Relaxed structures from a DFT study of a Si vacancy near the interface of SiO2 on the polar faces of 4H-SiC

They can include metastable forms and reference structures, such as a clean host or a free molecule. Learned potentials proposed many of the starting structures, and made any amorphous part.

A periodic cell (C91H8O63Si119, charge -1, net moment 3 μB), relaxed in r2SCAN:
281
Lattice="11.0972 0 0 -0.4268 11.089 0 -0.8096 0.6209 25.9901" pbc="T T T"
C 4.06 4.633 0.497
C 4.931 1.632 0.638
C 3.17 7.623 0.619
C 7.96 1.039 0.726
C 1.884 2.38 0.748
C 0.971 5.299 0.719
C 6.157 6.861 0.691
C 8.274 9.025 0.692
C 2.316 10.558 0.748
C 10.849 0.109 0.753
C 10.013 3.05 0.774
C 7.032 3.887 0.767
C 9.182 6.064 0.806
C 0.182 8.286 0.792
C 5.302 9.814 0.772
Si 3.624 2.896 1.228
Si 2.753 5.851 1.166
Si 6.595 2.173 1.341
Si 5.738 5.127 1.289
Si 7.853 7.319 1.346
Si 4.877 8.083 1.327
Si 1.894 8.816 1.337
Si 7.032 10.319 1.265
Si 1.458 0.66 1.372
Si 0.604 3.577 1.377
Si 8.736 4.315 1.384
Si -0.226 6.583 1.428
Si 9.982 9.497 1.37
Si 4.033 11.04 1.355
Si 9.632 1.363 1.487
C 2.75 5.84 3.116
C 1.467 0.667 3.248
C 6.594 2.148 3.225
C 3.619 2.896 3.151
C 5.728 5.108 3.185
C 7.876 7.317 3.224
C 4.878 8.069 3.206
C 1.904 8.803 3.221
C 9.999 9.519 3.247
C 7.034 10.31 3.181
C 4.034 11.034 3.231
C 9.601 1.386 3.32
C 0.617 3.607 3.252
C 8.736 4.353 3.254
C -0.222 6.569 3.278
Si 5.309 3.383 3.838
Si 2.34 4.122 3.816
Si 4.449 6.339 3.819
Si 1.496 7.07 3.847
Si 6.591 8.568 3.832
Si 6.171 0.426 3.857
Si 3.183 1.176 3.851
Si 0.209 1.893 3.916
Si 8.297 2.63 3.888
Si 10.445 4.842 3.889
Si 7.438 5.592 3.851
Si 9.583 7.802 3.883
Si 3.607 9.304 3.86
Si 0.617 10.025 3.874
Si 8.726 10.749 3.893
C 6.17 0.414 5.745
C 3.183 1.171 5.749
C 5.312 3.375 5.733
C 2.342 4.121 5.723
C 7.443 5.594 5.737
C 4.455 6.34 5.717
C 1.494 7.072 5.738
C 6.591 8.563 5.726
C 3.609 9.301 5.749
C 0.2 1.896 5.787
C 8.296 2.63 5.765
C 10.443 4.849 5.764
C 9.588 7.807 5.76
C 0.62 10.03 5.763
C 8.725 10.754 5.77
Si 1.481 0.667 6.403
Si 9.578 1.394 6.389
Si 6.585 2.134 6.382
Si 3.613 2.89 6.386
Si 0.64 3.628 6.383
Si 8.727 4.361 6.377
Si 5.729 5.106 6.358
Si 2.764 5.839 6.378
Si -0.214 6.578 6.375
Si 7.868 7.327 6.361
Si 4.886 8.064 6.373
Si 1.907 8.799 6.386
Si 10.011 9.531 6.401
Si 7.017 10.275 6.395
Si 4.035 11.024 6.389
C 5.725 5.105 8.228
C -0.209 6.584 8.247
C 7.869 7.336 8.224
C 1.479 0.672 8.289
C 9.576 1.393 8.258
C 6.581 2.123 8.261
C 3.614 2.884 8.282
C 0.644 3.63 8.257
C 8.73 4.361 8.25
C 2.762 5.836 8.263
C 4.889 8.061 8.268
C 1.907 8.803 8.263
C 10.012 9.537 8.281
C 7.018 10.277 8.275
C 4.031 11.02 8.274
Si 6.989 3.858 8.847
Si 9.163 6.122 8.838
Si 7.872 0.91 8.926
Si 4.881 1.645 8.947
Si 1.91 2.403 8.927
Si 10.038 3.11 8.857
Si 4.037 4.611 8.918
Si 1.06 5.35 8.917
Si 6.17 6.827 8.892
Si 3.188 7.566 8.916
Si 0.205 8.306 8.909
Si 8.294 9.045 8.909
Si 5.309 9.781 8.933
Si 2.334 10.522 8.918
Si -0.664 11.268 8.913
C 10.05 3.1 10.717
C 6.985 3.835 10.697
C 9.176 6.127 10.686
C 6.292 6.71 10.72
C 3.029 7.526 10.75
C 7.889 0.918 10.836
C 1.905 2.413 10.832
C 4.039 4.608 10.824
C 1.056 5.336 10.825
C 0.19 8.309 10.799
C 8.299 9.049 10.804
C 5.344 9.94 10.772
C 2.321 10.533 10.806
C -0.667 11.281 10.803
C 4.872 1.655 10.874
Si 8.728 4.364 11.111
Si 1.472 0.68 11.416
Si 5.765 5.099 11.406
Si -0.245 6.567 11.403
Si 7.873 7.314 11.414
Si 1.912 8.809 11.435
Si 10.011 9.549 11.404
Si 9.588 1.431 11.458
Si 6.605 2.152 11.454
Si 3.6 2.906 11.502
Si 0.603 3.626 11.461
Si 2.782 5.853 11.463
Si 7.013 10.262 11.464
Si 4.017 10.981 11.496
C 8.739 4.348 12.836
C 1.477 0.685 13.277
C 5.816 5.086 13.292
C -0.276 6.541 13.309
C 7.905 7.282 13.317
C 1.883 8.805 13.312
C 10.018 9.568 13.273
C 9.589 1.462 13.438
C 6.621 2.177 13.388
C 0.568 3.633 13.419
C 2.789 5.865 13.365
C 7.028 10.285 13.358
C 4.015 10.99 13.418
C 3.583 2.928 13.467
C 4.928 8.076 13.729
Si 7.636 5.449 13.812
Si 8.356 2.885 13.888
Si 10.198 4.802 13.86
Si 4.555 6.307 13.95
Si 1.433 7.078 13.903
Si 9.607 7.823 13.863
Si 0.619 10.05 13.895
Si 8.736 10.789 13.942
Si 6.168 0.429 13.972
Si 3.165 1.156 13.97
Si 0.227 1.883 14.003
Si 5.35 3.411 13.968
Si 2.253 4.206 14.045
Si 6.672 8.539 14.025
Si 3.551 9.235 14.081
C 8.723 4.41 15.16
H 1.278 7.137 15.353
O 9.598 7.972 15.499
O 0.656 10.226 15.545
O 6.054 0.448 15.596
O 2.956 1.044 15.607
O 5.511 3.571 15.613
O 4.742 6.082 15.59
O 8.781 10.552 15.583
O 0.43 1.672 15.672
O 2.002 4.478 15.672
O 7.061 8.589 15.658
O 3.226 9.018 15.715
Si 1.533 0.552 16.229
H 8.706 4.448 16.246
Si 8.556 9.039 16.156
Si 5.171 4.85 16.542
Si 6.213 0.775 17.149
H 10.391 1.741 17.079
Si 2.406 5.119 17.11
O 2.454 6.735 17.133
Si 3.051 8.251 17.137
O 7.443 1.809 17.325
O 3.87 4.514 17.451
O 6.268 5.229 17.67
O 8.825 8.992 17.73
O 4.883 1.492 17.76
O 4.533 8.201 17.78
O 1.237 11.492 17.834
O 6.07 10.441 17.889
O 10.016 1.545 17.952
O 2.058 9.064 18.136
O 1.491 4.569 18.335
Si 8.608 2.167 18.384
O 8.729 3.788 18.534
Si 5.576 9.082 18.624
O 8.954 6.5 18.709
Si 8.405 8.013 18.939
O 6.792 8.09 19.014
Si 1.469 10.324 18.959
Si 4.547 2.221 19.17
O 2.978 2.585 19.319
Si 5.874 5.037 19.267
O 5.466 3.491 19.485
Si 8.699 5.096 19.49
Si 1.871 3.7 19.661
H 4.834 5.955 19.721
O 0.048 10.053 19.674
O 8.162 1.462 19.777
O 4.854 9.541 19.986
O 7.224 5.247 20.142
O 0.512 3.003 20.21
O 2.501 10.666 20.188
O 4.972 1.15 20.297
O 9.035 8.602 20.297
O 9.795 4.891 20.656
Si 4.058 10.753 20.674
Si 10.078 9.71 20.833
O 2.423 4.657 20.882
Si 8.658 1.183 21.282
Si -0.529 3.619 21.302
O 9.24 11.002 21.335
O 9.504 2.496 21.736
O 1.048 6.712 21.753
O -0.237 9.04 22.087
O 7.337 0.947 22.21
Si 1.645 5.259 22.176
O 4.52 10.657 22.228
O 0.4 4.234 22.504
Si 0.189 7.647 22.759
Si 5.617 11.524 23.066
O 9.961 6.802 23.199
O 2.529 5.522 23.507
O 5.211 1.57 23.828
O 1.138 7.92 24.048
O 8.834 4.46 24.09
O 4.099 3.701 24.214
O 9.767 2.032 24.311
O 5.08 5.99 24.303
O 3.934 8.18 24.262
O 6.674 8.249 24.269
O 2.386 10.116 24.326
O 8.707 10.376 24.325
O 6.162 10.657 24.303
O -0.002 11.236 24.324
O 2.616 1.584 24.359
Si 9.588 5.878 24.466
Si 3.676 5.179 24.605
Si 4.068 2.207 24.748
Si 5.32 7.513 24.816
Si 2.44 8.561 24.764
Si 7.315 9.671 24.832
Si 1.497 11.318 24.899
Si 9.632 11.625 24.882
Si 8.799 3.122 25.039
O 7.445 2.142 25.315
O -0.094 5.666 25.277
O 8.543 6.761 25.345
H 0.992 3.013 25.644
H 6.255 4.496 25.663
H -0.647 8.861 25.687
H 4.461 10.446 25.67

A periodic cell (C91H8O63Si119, net moment 4 μB), relaxed in r2SCAN:
281
Lattice="11.0972 0 0 -0.4268 11.089 0 -0.8096 0.6209 25.9901" pbc="T T T"
C 4.06 4.634 0.495
C 4.93 1.633 0.637
C 3.171 7.624 0.619
C 7.959 1.039 0.724
C 1.884 2.381 0.746
C 0.971 5.3 0.716
C 6.158 6.861 0.69
C 8.275 9.025 0.691
C 2.316 10.558 0.746
C 10.849 0.11 0.751
C 10.012 3.05 0.772
C 7.032 3.888 0.766
C 9.182 6.064 0.804
C 0.183 8.287 0.791
C 5.302 9.814 0.772
Si 3.624 2.897 1.222
Si 2.753 5.852 1.16
Si 6.595 2.173 1.336
Si 5.737 5.128 1.284
Si 7.853 7.319 1.342
Si 4.877 8.083 1.322
Si 1.895 8.817 1.332
Si 7.032 10.319 1.259
Si 1.458 0.66 1.366
Si 0.604 3.577 1.371
Si 8.737 4.315 1.379
Si -0.226 6.583 1.423
Si 9.982 9.498 1.364
Si 4.032 11.041 1.35
Si 9.632 1.363 1.482
C 3.619 2.896 3.149
C 2.75 5.841 3.115
C 1.467 0.668 3.246
C 6.594 2.149 3.223
C 5.728 5.109 3.185
C 7.876 7.317 3.225
C 4.878 8.07 3.206
C 1.904 8.804 3.221
C 9.999 9.52 3.245
C 7.034 10.31 3.18
C 4.034 11.034 3.23
C 9.601 1.387 3.318
C 0.617 3.607 3.25
C 8.735 4.354 3.252
C -0.222 6.569 3.276
Si 6.17 0.427 3.85
Si 3.183 1.177 3.844
Si 5.309 3.383 3.83
Si 2.339 4.122 3.809
Si 7.438 5.592 3.844
Si 4.448 6.34 3.813
Si 1.496 7.07 3.84
Si 6.591 8.569 3.826
Si 0.209 1.894 3.91
Si 8.297 2.631 3.881
Si 10.444 4.842 3.882
Si 9.583 7.803 3.876
Si 3.607 9.304 3.854
Si 0.617 10.026 3.867
Si 8.727 10.75 3.886
C 6.17 0.415 5.743
C 3.181 1.172 5.746
C 5.312 3.375 5.731
C 2.342 4.121 5.72
C 7.443 5.594 5.736
C 4.455 6.342 5.72
C 1.493 7.072 5.736
C 6.59 8.563 5.728
C 0.199 1.897 5.786
C 8.296 2.631 5.764
C 10.442 4.849 5.763
C 9.589 7.808 5.758
C 3.609 9.301 5.751
C 0.619 10.031 5.761
C 8.726 10.755 5.767
Si 5.729 5.104 6.347
Si 1.48 0.669 6.395
Si 9.578 1.395 6.381
Si 6.585 2.135 6.372
Si 3.612 2.89 6.377
Si 0.639 3.628 6.375
Si 8.727 4.361 6.369
Si 2.761 5.838 6.367
Si -0.215 6.578 6.366
Si 7.87 7.327 6.35
Si 4.885 8.065 6.368
Si 1.904 8.801 6.375
Si 10.011 9.532 6.392
Si 7.019 10.277 6.384
Si 4.034 11.027 6.377
C 8.73 4.361 8.25
C 5.725 5.102 8.224
C -0.21 6.584 8.246
C 7.872 7.336 8.22
C 1.478 0.672 8.288
C 9.576 1.394 8.256
C 6.581 2.124 8.259
C 3.613 2.886 8.28
C 0.643 3.629 8.255
C 2.759 5.834 8.258
C 4.889 8.062 8.285
C 1.902 8.805 8.258
C 10.011 9.538 8.28
C 7.021 10.281 8.27
C 4.029 11.025 8.269
Si 6.991 3.857 8.838
Si 9.164 6.12 8.83
Si 7.875 0.914 8.917
Si 4.881 1.65 8.937
Si 1.909 2.403 8.922
Si 10.038 3.11 8.852
Si 4.035 4.61 8.909
Si 1.056 5.348 8.908
Si 6.179 6.818 8.867
Si 3.173 7.563 8.892
Si 0.2 8.306 8.901
Si 8.295 9.047 8.9
Si 5.312 9.797 8.907
Si 2.332 10.524 8.909
Si -0.664 11.269 8.907
C 10.05 3.1 10.716
C 6.988 3.831 10.694
C 9.177 6.124 10.684
C 6.332 6.672 10.701
C 2.978 7.509 10.734
C 7.889 0.924 10.835
C 1.905 2.413 10.832
C 4.039 4.609 10.823
C 1.049 5.335 10.823
C 0.184 8.307 10.798
C 8.296 9.049 10.803
C 5.357 9.995 10.754
C 2.321 10.531 10.805
C -0.668 11.281 10.802
C 4.874 1.66 10.873
Si 8.731 4.36 11.111
Si 1.469 0.682 11.416
Si 5.764 5.074 11.409
Si -0.246 6.567 11.407
Si 7.896 7.316 11.42
Si 1.892 8.821 11.439
Si 10.011 9.553 11.405
Si 9.592 1.433 11.461
Si 6.606 2.153 11.458
Si 3.596 2.905 11.505
Si 0.602 3.621 11.463
Si 2.772 5.832 11.469
Si 7.035 10.273 11.471
Si 4.002 11 11.502
C 8.736 4.35 12.838
C 1.475 0.687 13.276
C 5.813 5.087 13.293
C -0.278 6.541 13.311
C 7.902 7.285 13.324
C 1.885 8.806 13.316
C 10.018 9.568 13.274
C 9.587 1.463 13.441
C 6.621 2.177 13.391
C 0.566 3.633 13.42
C 2.789 5.865 13.37
C 7.026 10.281 13.365
C 4.013 10.989 13.423
C 3.581 2.928 13.47
Si 7.637 5.446 13.821
C 4.928 8.078 13.817
Si 8.356 2.886 13.894
Si 10.197 4.801 13.864
Si 1.429 7.078 13.911
Si 9.612 7.827 13.871
Si 0.615 10.056 13.901
Si 6.167 0.432 13.985
Si 3.159 1.16 13.977
Si 0.227 1.884 14.01
Si 5.348 3.407 13.977
Si 4.547 6.28 13.975
Si 8.741 10.791 13.952
Si 2.247 4.201 14.055
Si 6.7 8.546 14.064
Si 3.527 9.257 14.115
C 8.722 4.41 15.164
H 1.281 7.138 15.361
O 9.606 7.975 15.504
O 0.656 10.228 15.547
O 6.05 0.443 15.602
O 2.955 1.039 15.609
O 5.514 3.576 15.615
O 4.749 6.082 15.604
O 8.787 10.552 15.589
O 0.435 1.674 15.673
O 1.997 4.482 15.674
O 7.077 8.59 15.683
O 3.222 9.014 15.732
Si 1.532 0.552 16.242
Si 8.576 9.043 16.18
H 8.701 4.45 16.25
Si 5.173 4.844 16.562
H 10.396 1.761 17.095
Si 2.398 5.113 17.122
O 2.453 6.73 17.134
Si 6.216 0.773 17.162
Si 3.047 8.245 17.165
O 7.449 1.803 17.322
O 3.864 4.506 17.45
O 6.267 5.229 17.682
O 8.844 8.993 17.748
O 4.885 1.492 17.762
O 4.535 8.197 17.785
O 1.238 11.489 17.84
O 6.07 10.434 17.888
O 10.016 1.542 17.959
O 2.051 9.062 18.146
O 1.484 4.558 18.339
Si 8.607 2.166 18.392
O 8.726 3.788 18.531
Si 5.579 9.078 18.634
O 8.957 6.498 18.711
Si 8.412 8.009 18.955
O 6.798 8.088 19.011
Si 1.464 10.323 18.976
Si 4.548 2.217 19.178
O 2.98 2.583 19.319
Si 5.88 5.034 19.285
O 5.469 3.488 19.487
Si 8.705 5.093 19.494
Si 1.869 3.692 19.671
H 4.837 5.951 19.734
O 0.041 10.052 19.678
O 8.158 1.459 19.779
O 4.851 9.537 19.99
O 0.514 2.991 20.218
O 7.232 5.244 20.151
O 2.5 10.663 20.196
O 4.973 1.143 20.299
O 9.035 8.597 20.313
O 9.806 4.887 20.652
Si 4.057 10.748 20.684
Si 10.076 9.711 20.846
O 2.422 4.657 20.882
Si 8.654 1.183 21.287
Si -0.527 3.614 21.308
O 9.237 11.003 21.339
O 9.498 2.498 21.737
O 1.047 6.712 21.753
O -0.232 9.044 22.095
O 7.334 0.945 22.212
Si 1.644 5.26 22.178
O 4.52 10.653 22.234
O 0.402 4.232 22.508
Si 0.19 7.647 22.761
Si 5.616 11.522 23.071
O 9.96 6.803 23.198
O 2.53 5.524 23.507
O 5.21 1.569 23.83
O 8.831 4.461 24.089
O 1.139 7.917 24.052
O 4.1 3.702 24.213
O 9.766 2.033 24.309
O 5.082 5.989 24.303
O 3.935 8.18 24.261
O 6.676 8.248 24.268
O 2.387 10.116 24.325
O 8.708 10.374 24.324
O 6.162 10.657 24.309
O -0.002 11.235 24.323
O 2.614 1.585 24.359
Si 9.588 5.879 24.464
Si 3.678 5.18 24.601
Si 4.066 2.207 24.745
Si 5.322 7.513 24.812
Si 2.442 8.561 24.761
Si 7.316 9.67 24.829
Si 1.497 11.318 24.894
Si 9.632 11.625 24.877
Si 8.797 3.123 25.035
O 7.444 2.142 25.315
O -0.095 5.664 25.276
O 8.545 6.763 25.346
H 0.992 3.014 25.641
H 6.255 4.497 25.662
H -0.645 8.861 25.685
H 4.46 10.446 25.669

A periodic cell (C91H8O63Si119, charge +1, net moment 1 μB), relaxed in r2SCAN:
281
Lattice="11.0972 0 0 -0.4268 11.089 0 -0.8096 0.6209 25.9901" pbc="T T T"
C 4.048 4.628 0.506
C 4.922 1.626 0.649
C 3.158 7.618 0.63
C 7.947 1.035 0.741
C 0.958 5.295 0.729
C 6.144 6.857 0.706
C 8.262 9.022 0.705
C 10.838 0.106 0.765
C 1.874 2.375 0.761
C 9.999 3.044 0.788
C 7.018 3.883 0.783
C 9.169 6.061 0.816
C 0.169 8.283 0.806
C 5.291 9.808 0.787
C 2.306 10.553 0.759
Si 3.615 2.89 1.231
Si 2.741 5.846 1.166
Si 5.723 5.124 1.294
Si 4.863 8.078 1.333
Si 1.883 8.812 1.34
Si 7.019 10.314 1.272
Si 1.447 0.654 1.377
Si 6.581 2.168 1.351
Si 0.591 3.572 1.38
Si 8.723 4.311 1.389
Si -0.24 6.579 1.433
Si 7.838 7.316 1.352
Si 9.968 9.494 1.376
Si 4.021 11.036 1.361
Si 9.62 1.358 1.494
C 2.735 5.835 3.13
C 6.578 2.144 3.244
C 3.607 2.89 3.169
C 5.712 5.106 3.202
C 7.856 7.314 3.242
C 4.861 8.064 3.225
C 1.89 8.798 3.235
C 7.016 10.302 3.201
C 4.021 11.027 3.247
C 1.456 0.661 3.264
C 9.586 1.379 3.334
C 0.604 3.6 3.264
C 8.718 4.35 3.266
C -0.24 6.565 3.292
C 9.983 9.514 3.264
Si 5.296 3.382 3.847
Si 2.325 4.116 3.817
Si 4.432 6.334 3.824
Si 1.479 7.063 3.844
Si 6.571 8.564 3.845
Si 6.156 0.422 3.866
Si 3.173 1.169 3.859
Si 0.195 1.886 3.917
Si 8.283 2.625 3.89
Si 10.428 4.835 3.888
Si 7.421 5.589 3.858
Si 9.561 7.797 3.889
Si 3.591 9.3 3.865
Si 0.602 10.019 3.876
Si 8.707 10.743 3.901
C 2.326 4.113 5.739
C 4.433 6.337 5.741
C 1.47 7.064 5.748
C 6.155 0.411 5.767
C 3.175 1.161 5.773
C 0.185 1.885 5.797
C 8.282 2.625 5.776
C 5.3 3.382 5.759
C 10.425 4.839 5.771
C 7.424 5.592 5.757
C 9.558 7.8 5.779
C 6.56 8.557 5.761
C 3.587 9.296 5.772
C 0.602 10.022 5.778
C 8.7 10.745 5.789
Si 1.468 0.661 6.402
Si 9.561 1.386 6.388
Si 6.573 2.135 6.385
Si 3.602 2.885 6.389
Si 0.62 3.616 6.376
Si 8.71 4.354 6.375
Si 5.716 5.115 6.377
Si 2.739 5.835 6.368
Si -0.243 6.568 6.365
Si 7.838 7.321 6.381
Si 4.852 8.056 6.382
Si 1.885 8.788 6.374
Si 9.988 9.525 6.397
Si 6.991 10.27 6.415
Si 4.03 11.014 6.405
C -0.244 6.573 8.245
C 1.471 0.662 8.296
C 9.56 1.381 8.265
C 6.57 2.129 8.273
C 3.606 2.879 8.294
C 0.624 3.613 8.259
C 8.713 4.354 8.257
C 5.713 5.133 8.279
C 2.724 5.822 8.289
C 7.826 7.335 8.269
C 4.829 8.05 8.318
C 1.869 8.793 8.284
C 9.99 9.534 8.284
C 6.986 10.267 8.319
C 4.037 10.999 8.321
Si 6.976 3.865 8.85
Si 9.131 6.111 8.835
Si 7.857 0.913 8.928
Si 4.879 1.641 8.948
Si 1.901 2.394 8.922
Si 10.019 3.097 8.854
Si 4.024 4.603 8.914
Si 1.011 5.329 8.899
Si 3.116 7.545 8.88
Si 0.157 8.291 8.889
Si 8.284 9.047 8.921
Si 2.326 10.519 8.909
Si -0.675 11.261 8.911
Si 6.123 6.867 8.957
Si 5.295 9.737 8.99
C 10.04 3.091 10.716
C 6.961 3.89 10.702
C 9.134 6.121 10.685
C 7.868 0.927 10.839
C 1.914 2.399 10.83
C 4.029 4.645 10.818
C 1.018 5.336 10.808
C 0.174 8.272 10.777
C 8.314 9.054 10.817
C 2.351 10.475 10.794
C -0.66 11.271 10.805
C 4.889 1.618 10.876
C 6.081 6.997 10.9
C 5.332 9.601 10.941
Si 8.72 4.357 11.117
Si 1.482 0.66 11.413
Si 5.756 5.163 11.413
Si 2.711 5.818 11.432
Si -0.289 6.55 11.41
Si 7.884 7.326 11.426
Si 1.853 8.776 11.382
Si 10.021 9.549 11.414
Si 9.586 1.422 11.465
Si 6.603 2.18 11.469
Si 3.603 2.891 11.51
Si 0.595 3.602 11.463
Si 7.042 10.274 11.477
Si 4.05 10.934 11.505
C 5.321 8.181 11.637
C 8.755 4.338 12.841
C 5.012 8.076 13.206
C 1.925 8.77 13.236
C 1.506 0.674 13.262
C 5.838 5.085 13.268
C 2.808 5.896 13.313
C -0.266 6.531 13.309
C 7.938 7.274 13.31
C 10.051 9.556 13.28
C 9.605 1.456 13.44
C 6.633 2.186 13.399
C 0.584 3.626 13.409
C 7.06 10.295 13.353
C 4.044 10.982 13.403
C 3.601 2.929 13.462
Si 7.66 5.443 13.817
Si 8.372 2.881 13.903
Si 10.211 4.79 13.869
Si 4.601 6.336 13.851
Si 1.44 7.077 13.889
Si 9.626 7.816 13.878
Si 3.623 9.203 13.945
Si 0.659 10.043 13.873
Si 6.196 0.434 13.98
Si 3.189 1.149 13.97
Si 0.249 1.87 13.997
Si 5.365 3.428 13.973
Si 2.266 4.205 14.027
Si 6.715 8.541 13.969
Si 8.765 10.785 13.957
C 8.737 4.408 15.168
H 1.295 7.182 15.332
O 4.816 6.238 15.491
O 9.568 7.953 15.505
O 0.748 10.195 15.516
O 6.062 0.44 15.588
O 2.984 1.04 15.598
O 0.452 1.644 15.649
O 5.522 3.68 15.593
O 2.009 4.537 15.627
O 7.016 8.575 15.606
O 3.428 8.877 15.555
O 8.776 10.525 15.585
Si 1.561 0.541 16.224
Si 8.513 9.016 16.159
H 8.717 4.45 16.254
Si 5.201 4.994 16.491
H 10.421 1.764 17.129
Si 2.407 5.176 17.082
O 2.451 6.791 17.066
Si 3.135 8.266 17.06
Si 6.24 0.751 17.153
O 7.458 1.799 17.303
O 3.896 4.636 17.37
O 6.287 5.354 17.625
O 4.891 1.436 17.747
O 4.587 8.194 17.749
O 8.778 8.967 17.722
O 1.643 0.43 17.823
O 6.129 10.41 17.856
O 10.014 1.518 17.97
O 2.159 9.168 17.985
O 1.513 4.611 18.302
Si 8.607 2.159 18.388
O 8.733 3.781 18.505
Si 5.608 9.077 18.628
O 8.969 6.482 18.688
Si 1.504 10.328 18.92
Si 8.41 7.984 18.951
Si 4.567 2.232 19.129
O 6.798 8.071 19.053
O 3.007 2.636 19.242
Si 5.893 5.066 19.22
O 5.511 3.503 19.34
Si 8.712 5.081 19.477
Si 1.891 3.729 19.632
O 0.099 9.972 19.627
H 4.833 5.944 19.703
O 8.144 1.464 19.776
O 4.863 9.581 19.952
O 7.232 5.245 20.113
O 2.521 10.68 20.148
O 0.536 3.018 20.165
O 4.967 1.198 20.298
O 9.072 8.572 20.286
O 9.8 4.867 20.644
Si 4.072 10.787 20.658
Si -0.979 9.687 20.805
O 2.439 4.674 20.859
Si 8.68 1.162 21.269
Si -0.504 3.601 21.28
O 9.274 10.988 21.27
O 9.545 2.465 21.716
O 1.047 6.705 21.752
O -0.216 9.037 22.079
O 7.37 0.922 22.215
Si 1.655 5.255 22.165
O 4.533 10.673 22.208
O 0.423 4.214 22.482
Si 0.191 7.641 22.759
Si 5.63 11.524 23.064
O 9.96 6.8 23.205
O 2.535 5.513 23.5
O 5.22 1.568 23.828
O 8.822 4.46 24.105
O 1.134 7.908 24.056
O 4.103 3.695 24.23
O 9.75 2.029 24.32
O 5.078 5.983 24.321
O 3.928 8.175 24.275
O 6.67 8.24 24.287
O 2.379 10.111 24.337
O 8.702 10.369 24.338
O 6.153 10.649 24.307
O -0.01 11.238 24.336
O 2.617 1.577 24.369
Si 9.581 5.879 24.472
Si 3.673 5.172 24.605
Si 4.072 2.196 24.748
Si 5.313 7.508 24.824
Si 2.432 8.555 24.768
Si 7.307 9.666 24.837
Si 1.491 11.315 24.903
Si 9.622 11.623 24.887
Si 8.784 3.12 25.047
O 7.432 2.136 25.333
O -0.104 5.657 25.29
O 8.542 6.766 25.359
H 0.984 3.006 25.656
H 6.237 4.49 25.678
H -0.66 8.858 25.7
H 4.451 10.439 25.684
